Relaxed surfaces of CaPtFe2 (Cmcm)

Miller indices refer to the conventional cell with roughly a = 4.0 Å, b = 17.1 Å, c = 4.0 Å. A slab's termination, or an adsorbate's site, needn't be the most stable one. Unless it was free, the lattice is the bulk crystal's, which may come from another functional.

A (010) slab (4 Ca, 8 Fe and 4 Pt atoms), relaxed in r2SCAN:
16
Lattice="4.0908 0 0 0 4.0532 0 0 0 30.2203" pbc="T T F"
Ca 0 1.013 7.524
Pt 2.045 3.04 8.495
Fe 2.045 1.013 10.014
Fe 0 3.04 10.065
Fe 0 1.013 11.422
Fe 2.045 3.04 11.485
Pt 2.045 1.013 13.019
Ca 0 3.04 13.986
Ca 2.045 1.013 16.234
Pt 0 3.04 17.201
Fe 0 1.013 18.736
Fe 2.045 3.04 18.798
Fe 2.045 1.013 20.155
Fe 0 3.04 20.206
Pt 0 1.013 21.725
Ca 2.045 3.04 22.696
